Relaxed crystal structures

AlSi2B2O5N2(OH) (C2), relaxed in r2SCAN:
{"group": "C2", "cell": {"a": 5.066, "b": 8.764, "c": 13.101, "beta": 87.33}, "sites": [["Al", "2a", 0, 0.3333, 0], ["Al", "2a", 0, 0.666, 0], ["Si", "4c", 0.2882, 0.3279, 0.2062], ["Si", "4c", 0.2882, 0.6713, 0.2061], ["O", "4c", 0.2973, 0.3076, 0.0821], ["O", "4c", 0.2974, 0.6916, 0.082], ["O", "4c", 0.3676, -0.0004, 0.076], ["O", "4c", 0.3699, 0.4996, 0.2349], ["O", "4c", 0.4992, 0.2132, 0.2535], ["O", "4c", 0.4991, 0.786, 0.2535], ["H", "4c", 0.1911, -0.0004, 0.1059], ["B", "2b", 0, -0.089, 0.5], ["B", "2b", 0, 0.4109, 0.5], ["B", "4c", 0.2502, 0.161, 0.4994], ["N", "2b", 0, 0.0778, 0.5], ["N", "2b", 0, 0.5775, 0.5], ["N", "4c", 0.2502, 0.3277, 0.499]]}

Al2Si2B2O5N2(PO4)(OH) (P1), relaxed in r2SCAN:
{"group": "P1", "cell": {"a": 5.094, "b": 5.096, "c": 20.338, "alpha": 89, "beta": 92.55, "gamma": 119.93}, "sites": [["Al", "1a", 0.6667, 0.3333, 0], ["Al", "1a", 0.3339, 0.6661, 0], ["Si", "1a", 1.0098, 0.6437, 0.1327], ["Si", "1a", 0.6662, 0.9874, 0.1326], ["Si", "1a", -0.0099, 0.3556, 0.8674], ["Si", "1a", 0.334, 0.012, 0.8674], ["O", "1a", 1.0095, 0.6146, 0.0527], ["O", "1a", 0.624, 1.0003, 0.0527], ["O", "1a", -0.0089, 0.3857, 0.9473], ["O", "1a", 0.3769, -0.0015, 0.9473], ["O", "1a", 0.3883, 0.3796, 0.049], ["O", "1a", 0.6116, 0.6191, 0.951], ["O", "1a", 0.9194, 0.8939, 0.151], ["O", "1a", 0.0799, 0.1046, 0.8495], ["O", "1a", 0.3467, 0.7535, 0.1631], ["O", "1a", 0.7809, 0.3191, 0.1631], ["O", "1a", 0.6534, 0.2461, 0.8371], ["O", "1a", 0.2179, 0.6801, 0.8366], ["H", "1a", 0.2212, 0.2093, 0.0687], ["H", "1a", 0.7777, 0.7884, 0.9307], ["B", "1a", 0.2091, 0.977, 0.3219], ["B", "1a", 0.709, 0.9768, 0.3218], ["B", "1a", 0.2093, 0.477, 0.3218], ["B", "1a", 0.7089, 0.4766, 0.322], ["N", "1a", 1.0423, 0.1437, 0.3217], ["N", "1a", 0.5422, 0.1433, 0.3221], ["N", "1a", 1.0424, 0.6436, 0.3217], ["N", "1a", 0.5427, 0.6436, 0.3219], ["O", "1a", 1.0048, 0.8917, 0.4831], ["O", "1a", 0.8314, 0.3411, 0.4829], ["O", "1a", 0.3822, 0.7178, 0.4835], ["Al", "1a", 0.7447, -0.0152, 0.5106], ["P", "1a", 0.077, 0.6505, 0.5084], ["O", "1a", 0.7632, -0.0107, 0.596], ["O", "1a", 0.0895, 0.6514, 0.5836], ["P", "1a", 0.7736, -0.0105, 0.6712], ["Al", "1a", 0.1055, 0.6551, 0.6691], ["O", "1a", 0.8456, 0.7485, 0.6967], ["O", "1a", 1.0188, 0.2989, 0.6971], ["O", "1a", 0.4683, 0.9232, 0.6956]]}
